Relaxed structures from a DFT study of BH3 adsorbed on Rh(111) precovered with 23.8 B per nm²

They can include metastable forms and reference structures, such as a clean host or a free molecule. Learned potentials proposed many of the starting structures, and made any amorphous part.

A slab (B25H3Rh64), relaxed in rev-vdW-DF2 with the first 32 atoms held:
92
Lattice="10.7803 0 0 -5.3901 9.336 0 0 0 25" pbc="T T F"
Rh 0 1.556 6
Rh 2.695 1.556 6
Rh 5.39 1.556 6
Rh 8.085 1.556 6
Rh -1.347 3.89 6
Rh 1.347 3.89 6
Rh 4.043 3.89 6
Rh 6.738 3.89 6
Rh -2.695 6.224 6
Rh 0 6.224 6
Rh 2.695 6.224 6
Rh 5.39 6.224 6
Rh -4.043 8.558 6
Rh -1.348 8.558 6
Rh 1.348 8.558 6
Rh 4.043 8.558 6
Rh 1.347 0.778 8.2
Rh 4.043 0.778 8.2
Rh 6.738 0.778 8.2
Rh 9.433 0.778 8.2
Rh 0 3.112 8.2
Rh 2.695 3.112 8.2
Rh 5.39 3.112 8.2
Rh 8.085 3.112 8.2
Rh -1.347 5.446 8.2
Rh 1.347 5.446 8.2
Rh 4.043 5.446 8.2
Rh 6.738 5.446 8.2
Rh -2.695 7.78 8.2
Rh 0 7.78 8.2
Rh 2.695 7.78 8.2
Rh 5.39 7.78 8.2
Rh 4.07 2.345 10.311
Rh 6.727 2.38 10.293
Rh -0.016 4.692 10.319
Rh 8.068 0.026 10.397
Rh 1.373 2.286 10.399
Rh -4.008 6.985 10.402
Rh -1.346 6.979 10.402
Rh 1.322 7.042 10.394
Rh -2.62 9.318 10.408
Rh 5.391 9.327 10.407
Rh -1.311 2.294 10.526
Rh 8.074 4.637 10.464
Rh 2.656 4.657 10.466
Rh 3.976 6.962 10.456
Rh 5.403 0.019 10.551
Rh 5.386 4.664 10.723
B 5.4 7.633 11.813
B 2.779 3.003 11.942
B -1.256 5.316 11.919
B 0.389 1.447 12.028
B 6.864 3.64 11.994
B 1.6 8.422 12.003
B 3.814 4.715 12.223
B 9.17 1.431 12.428
Rh 0.801 3.733 12.538
Rh 7.084 1.347 12.598
Rh 4.111 1.413 12.667
Rh 2.18 6.205 12.721
Rh -1.444 8.19 12.665
Rh -4.043 8.899 12.72
Rh -3.215 5.981 12.892
Rh 3.727 8.682 12.918
Rh -1.947 3.463 12.974
Rh 4.874 6.181 13.226
Rh 5.886 3.631 13.768
Rh 3.109 3.695 13.949
Rh -0.62 5.725 13.9
Rh -0.179 1.492 14.006
Rh 1.069 8.504 14.04
B 5.838 1.384 14.212
B -2.305 7.091 14.35
B -0.305 3.641 14.419
B 6.341 5.531 14.577
B 5.493 8.765 14.566
B 4.583 0.29 14.701
B 4.351 2.144 14.656
B 1.124 4.625 14.682
B 1.308 6.318 14.653
B 2.684 7.267 14.667
B -0.715 7.731 14.663
B 1.235 2.92 14.765
B 4.218 7.668 14.784
B -3.666 8.297 14.8
Rh 2.472 1.143 14.906
B -2.078 8.566 15.16
B 5.8 7.181 15.312
B 6.292 5.781 16.324
H 5.707 6.966 16.616
H 5.438 5.061 16.778
H 7.382 5.839 16.834

A slab (B25H3Rh64), relaxed in rev-vdW-DF2 with the first 32 atoms held:
92
Lattice="10.7803 0 0 -5.3901 9.336 0 0 0 25" pbc="T T F"
Rh 0 1.556 6
Rh 2.695 1.556 6
Rh 5.39 1.556 6
Rh 8.085 1.556 6
Rh -1.347 3.89 6
Rh 1.347 3.89 6
Rh 4.043 3.89 6
Rh 6.738 3.89 6
Rh -2.695 6.224 6
Rh 0 6.224 6
Rh 2.695 6.224 6
Rh 5.39 6.224 6
Rh -4.043 8.558 6
Rh -1.348 8.558 6
Rh 1.348 8.558 6
Rh 4.043 8.558 6
Rh 1.347 0.778 8.2
Rh 4.043 0.778 8.2
Rh 6.738 0.778 8.2
Rh 9.433 0.778 8.2
Rh 0 3.112 8.2
Rh 2.695 3.112 8.2
Rh 5.39 3.112 8.2
Rh 8.085 3.112 8.2
Rh -1.347 5.446 8.2
Rh 1.347 5.446 8.2
Rh 4.043 5.446 8.2
Rh 6.738 5.446 8.2
Rh -2.695 7.78 8.2
Rh 0 7.78 8.2
Rh 2.695 7.78 8.2
Rh 5.39 7.78 8.2
Rh 4.067 2.342 10.314
Rh 6.726 2.377 10.28
Rh -0.017 4.699 10.324
Rh 8.066 0.025 10.393
Rh 1.365 2.288 10.404
Rh -4.008 6.994 10.42
Rh -1.342 6.981 10.388
Rh 1.33 7.033 10.393
Rh -2.623 9.319 10.39
Rh 5.384 9.323 10.384
Rh -1.314 2.289 10.533
Rh 8.076 4.648 10.47
Rh 2.666 4.655 10.49
Rh 3.984 6.964 10.469
Rh 5.396 0.012 10.56
Rh 5.384 4.663 10.715
B 5.41 7.654 11.839
B 2.729 2.995 11.95
B -1.272 5.336 11.93
B 0.302 1.502 12.028
B 6.88 3.633 11.957
B 1.571 8.415 11.995
B 3.874 4.612 12.261
B 9.114 1.414 12.426
Rh 0.733 3.721 12.547
Rh 7.028 1.334 12.588
Rh 4.015 1.358 12.649
Rh 2.174 6.184 12.722
Rh -1.529 8.109 12.665
Rh -4.064 9.011 12.673
Rh 3.665 8.668 12.912
Rh -1.988 3.448 12.971
Rh -3.272 5.915 12.953
Rh 4.835 6.201 13.222
Rh 5.725 3.596 13.618
Rh -0.658 5.706 13.922
Rh -0.262 1.477 14.025
Rh 3.018 3.662 13.966
Rh 1.007 8.476 14.022
B 5.75 1.365 14.167
B -0.371 3.62 14.446
B -2.358 7.065 14.38
B 4.269 2.107 14.646
B 6.268 5.433 14.623
B 1.286 6.28 14.635
B 5.453 8.751 14.572
B 4.517 0.265 14.695
B 1.067 4.59 14.706
B 2.628 7.28 14.667
B -0.774 7.722 14.667
B -3.707 8.303 14.737
B 1.157 2.888 14.792
B 4.164 7.666 14.789
Rh 2.393 1.111 14.915
B 5.763 7.157 15.148
B -2.135 8.545 15.172
H 6.558 4.831 15.762
B 6.207 5.969 16.366
H -3.55 6.236 16.947
H 5.236 5.61 16.985

A slab (B25H3Rh64), relaxed in rev-vdW-DF2 with the first 32 atoms held:
92
Lattice="10.7803 0 0 -5.3901 9.336 0 0 0 25" pbc="T T F"
Rh 0 1.556 6
Rh 2.695 1.556 6
Rh 5.39 1.556 6
Rh 8.085 1.556 6
Rh -1.347 3.89 6
Rh 1.347 3.89 6
Rh 4.043 3.89 6
Rh 6.738 3.89 6
Rh -2.695 6.224 6
Rh 0 6.224 6
Rh 2.695 6.224 6
Rh 5.39 6.224 6
Rh -4.043 8.558 6
Rh -1.348 8.558 6
Rh 1.348 8.558 6
Rh 4.043 8.558 6
Rh 1.347 0.778 8.2
Rh 4.043 0.778 8.2
Rh 6.738 0.778 8.2
Rh 9.433 0.778 8.2
Rh 0 3.112 8.2
Rh 2.695 3.112 8.2
Rh 5.39 3.112 8.2
Rh 8.085 3.112 8.2
Rh -1.347 5.446 8.2
Rh 1.347 5.446 8.2
Rh 4.043 5.446 8.2
Rh 6.738 5.446 8.2
Rh -2.695 7.78 8.2
Rh 0 7.78 8.2
Rh 2.695 7.78 8.2
Rh 5.39 7.78 8.2
Rh 4.095 2.353 10.313
Rh 6.722 2.39 10.303
Rh -0.005 4.691 10.305
Rh 8.096 0.03 10.402
Rh -1.314 2.343 10.358
Rh 1.372 2.314 10.425
Rh -4.036 6.99 10.402
Rh -1.334 6.985 10.375
Rh 1.348 7.037 10.381
Rh 5.411 0.008 10.545
Rh 8.096 4.638 10.457
Rh 2.71 4.669 10.461
Rh 4.044 6.99 10.492
Rh -2.645 9.303 10.474
Rh 5.378 9.332 10.505
Rh 5.418 4.67 10.827
B 1.424 0.834 11.926
B 2.8 3.01 11.93
B -1.314 5.439 11.916
B 5.457 6.664 12.05
B 1.606 8.361 12
B 9.18 1.172 12.084
B 6.911 3.556 12.053
B 3.853 4.783 12.261
Rh 0.897 3.896 12.486
Rh 4 1.292 12.612
Rh 7.064 1.254 12.57
Rh 2.267 6.188 12.693
Rh -1.516 8.012 12.704
Rh -1.844 3.289 12.765
Rh -4.192 8.29 12.879
Rh 3.752 8.525 12.868
Rh 7.399 5.67 12.977
Rh 0.024 1.399 13.5
Rh 5.847 3.336 13.867
Rh -0.711 5.605 13.919
Rh 4.738 5.971 13.927
Rh 3.12 3.615 13.962
Rh 1.025 8.387 14.026
B 5.778 1.187 14.177
B -0.299 3.477 14.223
B -2.421 6.968 14.337
B 4.288 1.967 14.617
B 1.234 2.802 14.614
B 1.3 6.183 14.617
B 2.678 7.193 14.617
B 5.396 9 14.556
B 4.511 0.128 14.675
B 1.06 4.504 14.674
B -0.766 7.591 14.663
Rh 2.393 1.021 14.847
B 6.471 5.13 14.76
B 4.142 7.833 14.896
B -3.719 8.266 15.109
B 5.705 7.398 15.186
B -2.109 8.424 15.21
B 6.669 3.755 15.892
H 7.767 3.285 16.014
H 6.942 5.107 15.97
H 5.835 3.62 16.747

A slab (B25H3Rh64), relaxed in rev-vdW-DF2 with the first 32 atoms held:
92
Lattice="10.7803 0 0 -5.3901 9.336 0 0 0 25" pbc="T T F"
Rh 0 1.556 6
Rh 2.695 1.556 6
Rh 5.39 1.556 6
Rh 8.085 1.556 6
Rh -1.347 3.89 6
Rh 1.347 3.89 6
Rh 4.043 3.89 6
Rh 6.738 3.89 6
Rh -2.695 6.224 6
Rh 0 6.224 6
Rh 2.695 6.224 6
Rh 5.39 6.224 6
Rh -4.043 8.558 6
Rh -1.348 8.558 6
Rh 1.348 8.558 6
Rh 4.043 8.558 6
Rh 1.347 0.778 8.2
Rh 4.043 0.778 8.2
Rh 6.738 0.778 8.2
Rh 9.433 0.778 8.2
Rh 0 3.112 8.2
Rh 2.695 3.112 8.2
Rh 5.39 3.112 8.2
Rh 8.085 3.112 8.2
Rh -1.347 5.446 8.2
Rh 1.347 5.446 8.2
Rh 4.043 5.446 8.2
Rh 6.738 5.446 8.2
Rh -2.695 7.78 8.2
Rh 0 7.78 8.2
Rh 2.695 7.78 8.2
Rh 5.39 7.78 8.2
Rh 1.367 2.341 10.322
Rh -1.36 6.969 10.326
Rh -0.005 9.319 10.322
Rh 2.753 0.005 10.356
Rh 9.411 2.349 10.401
Rh 4.028 2.358 10.416
Rh 6.698 2.367 10.43
Rh 0.057 4.668 10.436
Rh 2.672 4.692 10.39
Rh 5.371 4.657 10.449
Rh -3.99 6.969 10.424
Rh 4 6.997 10.406
Rh 8.061 0.007 10.472
Rh 8.079 4.674 10.495
Rh 1.336 7.033 10.464
Rh 0.004 0.098 10.583
B 5.426 7.733 11.752
B 1.322 8.639 11.92
B -0.821 5.779 12.002
B 7.441 3.557 12.132
B 3.847 4.64 12.125
B 1.232 1.334 12.16
B 9.931 1.366 12.184
Rh 5.235 1.352 12.545
B 3.648 2.734 12.477
Rh 1.614 3.549 12.575
Rh -0.986 8.153 12.557
Rh 7.925 1.545 12.729
Rh -1.196 3.724 12.7
Rh 2.552 6.284 12.705
Rh -3.631 8.733 12.735
Rh 5.265 5.989 12.806
Rh -2.839 5.919 13.019
Rh 4.261 8.676 13.172
Rh 6.49 3.628 13.937
Rh 0.194 1.659 14.027
Rh -0.048 5.927 13.975
Rh 1.395 8.651 13.974
Rh 2.974 1.472 14.111
Rh 3.751 4.07 14.181
B 6.432 1.451 14.349
B 0.236 3.828 14.295
B -2.04 8.755 14.445
B 6.395 5.595 14.523
B -1.801 7.055 14.504
B -3.461 7.421 14.5
B 4.925 2.276 14.566
B 3.105 7.568 14.598
B -4.816 8.652 14.611
B 4.925 0.49 14.675
B 1.774 3.1 14.728
B 1.954 6.387 14.708
B -0.468 8.061 14.679
B 1.623 4.765 14.841
B 5.752 6.992 15.094
B 4.514 8.099 15.355
H -0.617 1.407 15.786
B -0.043 0.297 15.945
H 4.25 8.939 16.343
H 0.69 0.246 16.895

A slab (B25H3Rh64), relaxed in rev-vdW-DF2 with the first 32 atoms held:
92
Lattice="10.7803 0 0 -5.3901 9.336 0 0 0 25" pbc="T T F"
Rh 0 1.556 6
Rh 2.695 1.556 6
Rh 5.39 1.556 6
Rh 8.085 1.556 6
Rh -1.347 3.89 6
Rh 1.347 3.89 6
Rh 4.043 3.89 6
Rh 6.738 3.89 6
Rh -2.695 6.224 6
Rh 0 6.224 6
Rh 2.695 6.224 6
Rh 5.39 6.224 6
Rh -4.043 8.558 6
Rh -1.348 8.558 6
Rh 1.348 8.558 6
Rh 4.043 8.558 6
Rh 1.347 0.778 8.2
Rh 4.043 0.778 8.2
Rh 6.738 0.778 8.2
Rh 9.433 0.778 8.2
Rh 0 3.112 8.2
Rh 2.695 3.112 8.2
Rh 5.39 3.112 8.2
Rh 8.085 3.112 8.2
Rh -1.347 5.446 8.2
Rh 1.347 5.446 8.2
Rh 4.043 5.446 8.2
Rh 6.738 5.446 8.2
Rh -2.695 7.78 8.2
Rh 0 7.78 8.2
Rh 2.695 7.78 8.2
Rh 5.39 7.78 8.2
Rh 6.702 2.363 10.339
Rh 0.033 4.656 10.348
Rh 1.338 7.041 10.347
Rh -2.641 9.292 10.349
Rh 8.08 0.041 10.43
Rh -0.003 0.056 10.425
Rh 4.075 2.267 10.367
Rh -3.996 6.976 10.38
Rh 4.005 6.991 10.403
Rh 0.075 9.312 10.365
Rh -1.33 2.321 10.45
Rh 1.379 2.309 10.501
Rh 8.09 4.626 10.47
Rh 2.707 4.686 10.456
Rh 5.417 4.673 10.544
Rh -1.325 7.011 10.505
B 5.414 7.77 11.728
B -1.034 5.445 11.93
B 2.585 1.218 11.988
B 2.91 3.064 11.975
B 1.62 8.508 11.985
B 7.02 3.707 12.145
B 3.78 4.823 12.27
B 9.689 1.562 12.363
Rh 2.328 6.444 12.625
Rh -1.116 9.216 12.604
Rh 7.499 1.552 12.666
Rh 4.943 3.108 12.701
Rh 1.169 4.013 12.652
Rh -2.963 6.107 12.742
Rh -3.846 8.787 12.789
Rh -1.58 3.642 12.924
Rh 3.986 8.87 12.946
Rh 5.125 6.218 13.079
B -2.075 7.657 13.657
Rh -0.409 6.1 13.859
Rh 0.101 1.68 14.05
Rh 2.908 1.839 14.003
Rh 1.235 8.617 14.019
B 6.297 1.382 14.263
Rh 6.765 4.029 14.34
B -0.19 3.829 14.446
Rh 3.13 4.578 14.48
B 6.758 6.069 14.558
B 3.013 7.196 14.619
B -0.727 8.166 14.565
B 5.47 9.033 14.628
B 4.824 0.604 14.653
B 4.996 2.426 14.749
B 1.428 3.229 14.702
B 1.597 6.426 14.693
B 4.524 7.646 14.686
B 1.048 4.877 14.915
B -2.069 9.109 14.881
B -3.69 9.173 14.927
B 6.217 7.592 15.016
B 4.979 3.685 15.889
H 6.062 4.452 15.954
H 4.097 4.65 15.981
H 4.927 3.207 17.003

A slab (B24Rh64), relaxed in rev-vdW-DF2 with the first 32 atoms held:
88
Lattice="10.7803 0 0 -5.3901 9.336 0 0 0 25" pbc="T T F"
Rh 0 1.556 6
Rh 2.695 1.556 6
Rh 5.39 1.556 6
Rh 8.085 1.556 6
Rh -1.347 3.89 6
Rh 1.347 3.89 6
Rh 4.043 3.89 6
Rh 6.738 3.89 6
Rh -2.695 6.224 6
Rh 0 6.224 6
Rh 2.695 6.224 6
Rh 5.39 6.224 6
Rh -4.043 8.558 6
Rh -1.348 8.558 6
Rh 1.348 8.558 6
Rh 4.043 8.558 6
Rh 1.347 0.778 8.2
Rh 4.043 0.778 8.2
Rh 6.738 0.778 8.2
Rh 9.433 0.778 8.2
Rh 0 3.112 8.2
Rh 2.695 3.112 8.2
Rh 5.39 3.112 8.2
Rh 8.085 3.112 8.2
Rh -1.347 5.446 8.2
Rh 1.347 5.446 8.2
Rh 4.043 5.446 8.2
Rh 6.738 5.446 8.2
Rh -2.695 7.78 8.2
Rh 0 7.78 8.2
Rh 2.695 7.78 8.2
Rh 5.39 7.78 8.2
Rh 4.077 2.338 10.312
Rh 6.721 2.383 10.3
Rh -0.006 4.684 10.325
Rh 8.062 0.037 10.391
Rh 10.769 0.018 10.444
Rh 1.373 2.293 10.386
Rh -3.998 6.975 10.4
Rh -1.342 6.982 10.407
Rh 1.321 7.042 10.397
Rh 3.968 6.961 10.428
Rh -2.628 9.324 10.427
Rh 5.406 0.018 10.546
Rh -1.329 2.317 10.47
Rh 8.077 4.638 10.461
Rh 2.662 4.652 10.461
Rh 5.393 4.66 10.706
B 5.386 7.655 11.759
B 2.82 2.979 11.942
B -1.231 5.329 11.913
B 6.901 3.653 12.013
B 1.617 8.434 11.996
B 0.671 1.343 12.072
B 3.823 4.686 12.203
B 9.243 1.404 12.368
Rh 0.874 3.725 12.532
Rh 7.129 1.381 12.606
Rh 4.167 1.408 12.682
Rh 2.2 6.204 12.72
Rh -1.387 8.18 12.681
Rh -4.002 8.778 12.756
Rh -1.861 3.43 12.93
Rh -3.161 5.941 12.908
Rh 3.737 8.686 12.892
Rh 4.891 6.186 13.14
Rh 5.931 3.655 13.807
Rh -0.57 5.705 13.897
Rh -0.096 1.465 13.967
Rh 3.163 3.69 13.956
Rh 1.125 8.523 14.037
B 5.899 1.394 14.234
B -0.245 3.62 14.391
B -2.239 7.079 14.356
B 6.313 5.559 14.542
B 1.354 6.331 14.65
B 2.749 7.284 14.629
B 4.646 0.297 14.71
B 4.412 2.149 14.675
B 1.178 4.621 14.675
B -0.633 7.706 14.66
B 5.573 8.794 14.673
B 1.294 2.91 14.755
B 4.286 7.692 14.769
Rh 2.522 1.127 14.931
B -3.585 8.309 14.907
B 5.908 7.144 15.046
B -1.985 8.55 15.167
